Relaxed structures from a DFT study of these cases:
- the reaction Mg(OCH3)* + Cl* + CH3OH(g) → Mg(OCH3)2* + HCl(g) at a top Mg atom (originally bonded to 5 Cl) on MgCl2(10-14)
- the reaction Mg(OCH3)2* → Mg vacancy + Mg(OCH3)2(g) at a top Mg atom (originally bonded to 5 Cl) on MgCl2(10-14)
- the reaction Mg* + 2 Cl* → Mg vacancy + MgCl2(g) at a top Mg atom (originally bonded to 5 Cl) on MgCl2(10-14)
- the reaction Mg* + 2 Cl* + 2 CH3OH(g) → Mg vacancy + Mg(OCH3)2(g) + 2 HCl(g) at a top Mg atom (originally bonded to 5 Cl) on MgCl2(10-14)
- the etch reaction MgCl2(s) + 2 CH3OH(g) → Mg(OCH3)2(g) + 2 HCl(g) of bulk MgCl2 (R-3m)
- a top Mg atom (originally bonded to 5 Cl) carrying 1 OCH3 (the surface has 1 Cl fewer) on MgCl2(10-14)
- a top Mg atom (originally bonded to 5 Cl) carrying 2 OCH3 (the surface has 2 Cl fewer) on MgCl2(10-14)

They can include metastable forms and reference structures, such as a clean host or a free molecule. Learned potentials proposed many of the starting structures, and made any amorphous part.

A slab (2 C, 46 Cl, 6 H, 24 Mg and 2 O atoms), relaxed in r2SCAN+rVV10 with the first 18 atoms held:
80
Lattice="13.0282 0 0 -5.1109 11.9838 0 0 0 27.5" pbc="T T F"
Cl 9.892 1.832 6.002
Cl 6.869 3.83 6.003
Cl 3.846 5.826 6.003
Cl 0.823 7.823 6.002
Cl -2.2 9.82 6
Cl 7.805 11.818 6
Cl 5.068 1.102 6.438
Cl 2.045 3.099 6.439
Cl -0.978 5.096 6.438
Cl 9.027 7.093 6.437
Cl 6.004 9.091 6.437
Cl 2.981 11.088 6.437
Mg 7.574 1.609 6.532
Mg 4.551 3.606 6.533
Mg 1.528 5.603 6.533
Mg -1.496 7.6 6.531
Mg 8.51 9.597 6.531
Mg 5.486 11.595 6.531
Mg 4.954 0.936 8.921
Mg 1.933 2.939 8.923
Mg -1.094 4.937 8.919
Mg 8.926 6.923 8.919
Mg 5.901 8.924 8.921
Mg 2.873 10.918 8.92
Cl 2.504 0.511 8.997
Cl 7.424 1.38 8.955
Cl -0.513 2.516 8.964
Cl 4.4 3.387 8.957
Cl 9.491 4.509 8.951
Cl 1.381 5.393 8.961
Cl 6.471 6.508 8.964
Cl -1.633 7.392 8.959
Cl 3.443 8.497 8.997
Cl 8.374 9.38 8.959
Cl 0.414 10.49 8.986
Cl 5.345 11.37 8.955
Cl 4.9 0.848 11.443
Cl 9.977 1.92 11.376
Cl 1.86 2.86 11.44
Cl 6.919 3.94 11.377
Cl -1.175 4.846 11.436
Cl 8.874 6.814 11.436
Cl 5.857 8.827 11.439
Cl 2.813 10.834 11.443
Mg 2.441 0.447 11.517
Mg -0.606 2.431 11.477
Mg 9.389 4.356 11.486
Cl 3.955 5.961 11.487
Mg 6.429 6.39 11.477
Cl 0.924 7.952 11.526
Mg 3.409 8.415 11.517
Cl -2.12 9.963 11.525
Mg 0.358 10.406 11.489
Cl 7.887 11.97 11.487
O 9.177 4.034 13.462
Mg 9.695 2.004 13.811
Mg 7.107 3.71 13.812
Mg 3.914 5.693 13.903
Mg 7.658 11.826 13.903
Cl 2.323 0.339 14.006
Cl -0.745 2.371 13.959
Cl 6.428 6.237 13.959
Mg 0.87 7.794 13.957
Cl 3.357 8.265 14.006
Mg -2.244 9.851 13.956
Cl 0.299 10.319 13.963
H 10.854 4.973 14.284
H 9.376 5.946 14.285
Cl 4.72 3.491 14.38
C 9.772 4.937 14.412
Cl 5.318 11.705 14.381
O 7.883 2.071 14.514
Cl 1.576 5.547 14.463
Cl 8.441 9.618 14.462
Cl -1.424 7.706 14.688
H 7.597 0.052 14.917
H 6.136 1.048 14.984
C 7.206 1.03 15.207
H 9.554 4.606 15.436
H 7.333 1.143 16.289

A slab (2 C, 46 Cl, 6 H, 24 Mg and 2 O atoms), relaxed in r2SCAN+rVV10 with the first 18 atoms held:
80
Lattice="13.0282 0 0 -5.1109 11.9838 0 0 0 27.5" pbc="T T F"
Cl 9.892 1.832 6.002
Cl 6.869 3.83 6.003
Cl 3.846 5.826 6.003
Cl 0.823 7.823 6.002
Cl -2.2 9.82 6
Cl 7.805 11.818 6
Cl 5.068 1.102 6.438
Cl 2.045 3.099 6.439
Cl -0.978 5.096 6.438
Cl 9.027 7.093 6.437
Cl 6.004 9.091 6.437
Cl 2.981 11.088 6.437
Mg 7.574 1.609 6.532
Mg 4.551 3.606 6.533
Mg 1.528 5.603 6.533
Mg -1.496 7.6 6.531
Mg 8.51 9.597 6.531
Mg 5.486 11.595 6.531
Mg 4.93 0.943 8.917
Cl 7.399 1.369 8.938
Cl 1.437 5.432 8.948
Mg 8.96 6.954 8.95
Cl -1.606 7.449 8.945
Mg 5.915 8.907 8.917
Mg 2.842 10.873 8.884
Cl 5.334 11.351 8.938
Cl 2.476 0.553 9.028
Mg 1.931 2.974 8.96
Cl 4.421 3.401 8.961
Mg -1.03 5.01 8.963
Cl 6.522 6.5 9.025
Cl 3.46 8.465 8.976
Cl 8.377 9.411 8.952
Cl 0.383 10.493 8.97
Cl -0.532 2.599 9.14
Cl 9.583 4.542 9.128
H 9.804 1.798 10.201
C 9.707 1.617 11.271
Cl 4.931 0.873 11.431
Cl 5.863 8.888 11.426
Cl 2.801 10.807 11.384
H 10.13 0.64 11.508
H 8.646 1.615 11.533
Cl 1.936 2.95 11.481
Cl -0.947 5.122 11.491
Cl 4.044 5.967 11.538
Cl 8.95 6.977 11.456
Cl 0.945 7.979 11.5
Mg 3.427 8.396 11.5
Cl -2.14 10.034 11.523
Mg 0.337 10.415 11.484
Cl -0.053 0.182 11.604
Mg 2.448 0.53 11.551
Cl 7.188 4.058 11.611
Mg 6.524 6.477 11.555
Mg -0.583 2.685 11.729
Mg 9.683 4.566 11.7
O 10.396 2.649 12.011
H 7.598 0.329 13.705
Mg 0.852 7.804 13.933
Mg 12.919 0.008 14.029
Cl 2.452 0.389 14.029
Mg 10.015 2.275 13.996
Mg 3.963 5.822 13.974
Cl 6.414 6.448 14.031
Cl 3.348 8.35 13.982
Mg -2.229 9.857 13.956
Cl 0.31 10.32 13.972
Mg 7.153 3.942 14.059
Cl -0.435 2.513 14.215
Cl 9.552 4.745 14.175
O 8.08 2.252 14.347
Cl 5.443 11.92 14.411
C 7.349 1.036 14.5
H 6.272 1.22 14.462
Cl 1.635 5.61 14.514
Cl -1.468 7.655 14.522
Cl 4.809 3.649 14.586
Cl 8.477 9.744 14.553
H 7.581 0.559 15.457

A slab (2 C, 46 Cl, 6 H, 24 Mg and 2 O atoms), relaxed in r2SCAN+rVV10 with the first 18 atoms held:
80
Lattice="13.0282 0 0 -5.1109 11.9838 0 0 0 27.5" pbc="T T F"
Cl 9.892 1.832 6.002
Cl 6.869 3.83 6.003
Cl 3.846 5.826 6.003
Cl 0.823 7.823 6.002
Cl -2.2 9.82 6
Cl 7.805 11.818 6
Cl 5.068 1.102 6.438
Cl 2.045 3.099 6.439
Cl -0.978 5.096 6.438
Cl 9.027 7.093 6.437
Cl 6.004 9.091 6.437
Cl 2.981 11.088 6.437
Mg 7.574 1.609 6.532
Mg 4.551 3.606 6.533
Mg 1.528 5.603 6.533
Mg -1.496 7.6 6.531
Mg 8.51 9.597 6.531
Mg 5.486 11.595 6.531
Mg 4.927 0.95 8.912
Cl 7.388 1.377 8.926
Mg 5.92 8.906 8.915
Mg 2.838 10.878 8.888
Cl 5.336 11.341 8.928
Cl 2.479 0.562 9.005
Mg 1.926 2.983 8.956
Cl 4.413 3.415 8.961
Mg -1.022 5.005 8.98
Cl 1.438 5.442 8.955
Cl 6.527 6.502 9.045
Mg 8.971 6.953 8.957
Cl -1.596 7.442 8.954
Cl 3.459 8.47 9.004
Cl 8.388 9.403 8.952
Cl 0.385 10.498 8.993
Cl -0.527 2.6 9.121
Cl 9.586 4.542 9.132
H 9.826 1.787 10.098
C 9.692 1.602 11.162
H 10.096 0.617 11.403
Cl 4.923 0.919 11.416
H 8.628 1.612 11.401
Cl 5.895 8.915 11.421
Cl 2.81 10.856 11.39
Cl -0.034 0.113 11.496
Mg 2.448 0.536 11.516
Cl 1.911 2.953 11.486
Cl -0.935 5.075 11.534
Cl 8.979 6.958 11.475
Mg 3.446 8.458 11.522
Mg 0.362 10.476 11.516
Cl 7.17 4.084 11.629
Cl 4.047 6.025 11.637
Mg 6.542 6.514 11.568
Cl 0.965 8.026 11.61
Cl -2.104 10.06 11.559
Mg -0.592 2.602 11.738
Mg 9.686 4.533 11.697
O 10.377 2.614 11.925
O -0.653 2.166 13.747
Mg 12.924 0.127 13.92
Mg 10.247 2.117 13.89
Cl 2.42 0.522 13.998
Cl 3.452 8.525 13.993
Mg -2.195 9.956 13.994
Cl 0.337 10.486 14.01
Mg 7.06 3.99 14.055
Mg 4.025 6.021 14.083
Cl 6.509 6.501 14.06
Mg 0.924 8.026 14.053
Cl 9.589 4.572 14.203
Cl 7.853 1.784 14.357
H 1.075 3.123 14.441
Cl 8.525 9.847 14.53
Cl 5.55 11.831 14.547
H -0.409 4.078 14.56
Cl -1.404 7.771 14.599
C 0.006 3.073 14.655
Cl 4.74 3.801 14.661
Cl 1.749 5.914 14.847
H -0.126 2.74 15.691

A slab (2 C, 46 Cl, 6 H, 24 Mg and 2 O atoms), relaxed in r2SCAN+rVV10 with the first 18 atoms held:
80
Lattice="13.0282 0 0 -5.1109 11.9838 0 0 0 27.5" pbc="T T F"
Cl 9.892 1.832 6.002
Cl 6.869 3.83 6.003
Cl 3.846 5.826 6.003
Cl 0.823 7.823 6.002
Cl -2.2 9.82 6
Cl 7.805 11.818 6
Cl 5.068 1.102 6.438
Cl 2.045 3.099 6.439
Cl -0.978 5.096 6.438
Cl 9.027 7.093 6.437
Cl 6.004 9.091 6.437
Cl 2.981 11.088 6.437
Mg 7.574 1.609 6.532
Mg 4.551 3.606 6.533
Mg 1.528 5.603 6.533
Mg -1.496 7.6 6.531
Mg 8.51 9.597 6.531
Mg 5.486 11.595 6.531
Mg 4.956 0.948 8.918
Cl 7.422 1.392 8.948
Mg 1.918 2.944 8.922
Mg -1.095 4.92 8.927
Mg 8.934 6.916 8.922
Mg 5.906 8.926 8.917
Mg 2.873 10.924 8.918
Cl 5.348 11.37 8.947
Cl 2.508 0.52 8.972
Cl -0.522 2.509 8.959
Cl 4.391 3.401 8.957
Cl 9.491 4.501 8.959
Cl 1.375 5.396 8.968
Cl 6.473 6.508 8.972
Cl -1.626 7.378 8.967
Cl 3.445 8.502 9.007
Cl 8.385 9.369 8.956
Cl 0.42 10.5 9.008
Cl 9.925 1.879 11.324
Cl 4.894 0.893 11.429
Cl 1.821 2.858 11.442
Cl 6.91 3.958 11.388
Cl 8.894 6.792 11.444
Cl 5.88 8.849 11.428
Cl 2.837 10.87 11.435
Cl 7.909 11.905 11.388
Mg 2.439 0.454 11.476
Mg -0.644 2.34 11.496
Mg 9.383 4.321 11.497
Cl -1.185 4.784 11.471
Cl 3.957 6.003 11.543
Mg 6.44 6.419 11.477
Mg 3.426 8.457 11.523
Cl -2.081 9.992 11.544
Mg 0.386 10.466 11.523
Cl 0.942 8.004 11.606
O 12.126 2.04 13.492
O 9.208 3.966 13.497
Mg 9.964 1.941 13.743
Mg 7.066 3.759 13.8
Mg 7.665 11.975 13.801
Cl 2.295 0.449 13.967
Mg 3.957 5.84 13.971
Cl 6.489 6.285 13.965
Mg 0.925 7.982 14.045
Cl 3.44 8.397 14.007
Mg -2.233 9.932 13.972
Cl 0.325 10.456 14.006
H 10.801 5.177 14.116
H -0.501 3.967 14.209
H 0.84 2.838 14.346
C -0.246 2.929 14.419
Cl 4.679 3.612 14.402
C 9.784 4.92 14.412
H 9.207 5.847 14.429
Cl 8.462 9.719 14.399
Cl 7.72 1.659 14.636
Cl 1.656 5.771 14.691
Cl -1.393 7.792 14.701
Cl 5.488 11.768 14.672
H -0.545 2.692 15.447
H 9.806 4.508 15.429

A molecule (2 C, 6 H, 1 Mg and 2 O atoms), relaxed in r2SCAN+rVV10:
11
pbc="F F F"
Mg -0.001 -0.001 -0.002
O 1.443 -0.951 -0.31
C 2.583 -1.696 -0.554
H 3.439 -1.328 0.027
H 2.87 -1.661 -1.614
H 2.44 -2.752 -0.29
O -1.444 0.951 0.307
C -2.583 1.696 0.555
H -3.393 1.442 -0.143
H -2.964 1.527 1.571
H -2.391 2.773 0.453
